Relaxed structures: CuHg2GaTe3S

In CuHg2GaTe3S, a fraction x of the Te atoms was replaced by Se. Every composition used one cell of 8 atoms with 3 of these sites, and the atoms and the lattice relaxed.

CuHg2GaTe3S (Cm), relaxed in vdW-DF3-opt1 (Quantum ESPRESSO):
{"group": "Cm", "cell": {"a": 8.53, "b": 8.61, "c": 7.505, "beta": 124.13}, "sites": [["Cu", "2a", 0.0436, 0, 0.0219], ["Ga", "2a", 0.4849, 0, 0.0082], ["Hg", "4b", 0.4865, 0.2356, 0.4845], ["S", "2a", 0.3627, 0, 0.2217], ["Te", "2a", 0.3649, 0.5, 0.2186], ["Te", "4b", 0.3854, 0.2592, 0.7803]]}

CuHg2GaTe3S (Cm), relaxed in r2SCAN+SOC (our DFT code):
{"group": "Cm", "cell": {"a": 8.561, "b": 8.63, "c": 7.498, "beta": 124.36}, "sites": [["Cu", "2a", 0.4607, 0.5, 0.9803], ["Ga", "2a", 0.016, 0.5, 0.9903], ["Hg", "4b", 0.0105, 0.2641, 0.5145], ["S", "2a", 0.1374, 0.5, 0.7784], ["Te", "2a", 0.1372, 0, 0.7789], ["Te", "4b", 0.1138, 0.243, 0.2215]]}

CuHg2GaTe3S (Cm), relaxed in HISS+SOC (our DFT code):
{"group": "Cm", "cell": {"a": 8.608, "b": 8.621, "c": 7.415, "beta": 124.82}, "sites": [["Cu", "2a", 0.0405, 0, 0.0186], ["Ga", "2a", 0.4851, 0, 0.0107], ["Hg", "4b", 0.4896, 0.237, 0.4864], ["S", "2a", 0.3703, 0, 0.2265], ["Te", "2a", 0.3585, 0.5, 0.2218], ["Te", "4b", 0.3832, 0.2535, 0.7748]]}

CuHg2GaTe2SeS (P1), relaxed in PBEsol (our DFT code):
8
Lattice="2.8895 2.9449 -6.0795 -2.9743 -3.005 -6.0766 -2.9296 2.9903 6.0716" pbc="T T T"
Te -1.557 -1.559 -7.405
S 1.403 1.468 -7.413
Ga 0.004 0.15 -6.096
Se -1.521 1.513 -4.753
Hg -2.828 -0.023 -3.017
Hg -0.16 3.029 -2.985
Cu -0.125 5.675 -0.072
Te -1.411 1.452 1.33

CuHg2GaTe2SeS (P1), relaxed in vdW-DF3-opt1 (Quantum ESPRESSO):
8
Lattice="2.9056 2.9558 -6.1382 -2.9796 -3.02 -6.1319 -2.944 3.0034 6.1322" pbc="T T T"
Te -1.564 -1.573 -7.467
S 1.398 1.469 -7.476
Ga 0.007 0.138 -6.152
Se -1.506 1.522 -4.803
Hg -2.83 0.001 -3.053
Hg -0.157 3.063 -3.005
Cu -0.127 5.666 -0.071
Te -1.407 1.454 1.339

CuHg2GaTe2SeS (P1), relaxed in r2SCAN+SOC (our DFT code):
8
Lattice="2.9118 2.9678 -6.1134 -2.9937 -3.0256 -6.1075 -2.9505 3.0091 6.1042" pbc="T T T"
Te -1.554 -1.557 -7.452
S 1.401 1.467 -7.448
Ga 0.007 0.153 -6.13
Se -1.514 1.509 -4.778
Hg -2.853 -0.019 -3.038
Hg -0.156 3.053 -3
Cu -0.124 5.715 -0.073
Te -1.433 1.47 1.344

CuHg2GaTe2SeS (P1), relaxed in HSE06 (our DFT code):
8
Lattice="2.9279 2.9933 -6.0659 -3.0399 -3.0601 -6.0783 -2.9575 3.0341 6.0608" pbc="T T T"
Te -1.574 -1.561 -7.402
S 1.373 1.455 -7.419
Ga -0.012 0.145 -6.094
Se -1.515 1.507 -4.734
Hg -2.894 -0.017 -3.03
Hg -0.138 3.07 -2.98
Cu -0.126 5.756 -0.065
Te -1.452 1.507 1.336

CuHg2GaTe2SeS (P1), relaxed in HISS+SOC (our DFT code):
8
Lattice="2.9119 2.9773 -5.9951 -3.0254 -3.0406 -6.007 -2.9417 3.015 5.9886" pbc="T T T"
Te -1.556 -1.538 -7.331
S 1.362 1.444 -7.343
Ga -0.012 0.149 -6.023
Se -1.504 1.491 -4.667
Hg -2.875 -0.028 -2.99
Hg -0.149 3.048 -2.95
Cu -0.121 5.73 -0.065
Te -1.455 1.506 1.333

CuHg2GaTe2SeS (P1), relaxed in LDA (CP2K):
8
Lattice="2.8765 2.9266 -6.0371 -2.9567 -2.9827 -6.0305 -2.918 2.9697 6.0276" pbc="T T T"
Te -1.541 -1.541 -7.365
S 1.406 1.462 -7.352
Ga 0.005 0.15 -6.052
Se -1.52 1.502 -4.72
Hg -2.788 -0.033 -2.989
Hg -0.188 3.005 -2.97
Cu -0.121 5.649 -0.072
Te -1.412 1.446 1.329

CuHg2GaTeSe2S (P1), relaxed in PBEsol (our DFT code):
8
Lattice="2.8317 2.8774 -5.9903 -2.9009 -2.9234 -5.9746 -2.9118 2.9495 5.9765" pbc="T T T"
Se -1.497 -1.488 -7.283
S 1.37 1.426 -7.308
Ga -0.056 0.081 -6.025
Se -1.511 1.498 -4.693
Hg -2.838 0.049 -2.897
Hg -0.126 2.929 -2.887
Cu -0.096 5.642 -0.142
Te -1.393 1.427 1.298

CuHg2GaTeSe2S (P1), relaxed in HSE06 (our DFT code):
8
Lattice="2.8853 2.9454 -5.9572 -2.9777 -2.9852 -5.9485 -2.9362 2.981 5.9398" pbc="T T T"
S 1.343 1.422 -7.286
Se -1.511 -1.479 -7.248
Ga -0.069 0.082 -6.006
Se -1.499 1.494 -4.65
Hg -2.903 0.048 -2.905
Hg -0.092 2.986 -2.883
Cu -0.086 5.717 -0.128
Te -1.43 1.477 1.298

CuHg2GaSe3S (Cm), relaxed in r2SCAN+SOC (our DFT code):
{"group": "Cm", "cell": {"a": 8.106, "b": 8.164, "c": 7.151, "beta": 124.32}, "sites": [["Cu", "2a", 0.4779, 0.5, 0.9882], ["Ga", "2a", 0.0063, 0.5, 0.998], ["Hg", "4b", 0.0071, 0.2557, 0.5073], ["S", "2a", 0.1382, 0.5, 0.7821], ["Se", "2a", 0.1409, 0, 0.7833], ["Se", "4b", 0.1112, 0.2475, 0.2169]]}

CuHg2GaSe3S (Cm), relaxed in HSE06 (our DFT code):
{"group": "Cm", "cell": {"a": 8.207, "b": 8.227, "c": 7.128, "beta": 124.74}, "sites": [["Cu", "2a", 0.0231, 0, 0.01], ["Ga", "2a", 0.4954, 0, 0.0033], ["Hg", "4b", 0.4916, 0.2457, 0.4933], ["S", "2a", 0.368, 0, 0.2214], ["Se", "2a", 0.3571, 0.5, 0.2169], ["Se", "4b", 0.3866, 0.2492, 0.7809]]}

CuHg2GaSe3S (Cm), relaxed in HISS+SOC (our DFT code):
{"group": "Cm", "cell": {"a": 8.161, "b": 8.182, "c": 7.063, "beta": 124.93}, "sites": [["Cu", "2a", 0.0218, 0, 0.0096], ["Ga", "2a", 0.4955, 0, 0.0036], ["Hg", "4b", 0.4921, 0.2449, 0.4931], ["S", "2a", 0.3697, 0, 0.223], ["Se", "2a", 0.3568, 0.5, 0.2197], ["Se", "4b", 0.386, 0.2479, 0.7789]]}

CuHg2GaSe3S (Cm), relaxed in LDA (CP2K):
{"group": "Cm", "cell": {"a": 7.996, "b": 8.059, "c": 7.068, "beta": 124.25}, "sites": [["Cu", "2a", 0.4796, 0.5, 0.9884], ["Ga", "2a", 0.0062, 0.5, 0.998], ["Hg", "4b", 0.0067, 0.2567, 0.5075], ["S", "2a", 0.1413, 0.5, 0.7823], ["Se", "2a", 0.1379, 0, 0.7825], ["Se", "4b", 0.1108, 0.2449, 0.2169]]}
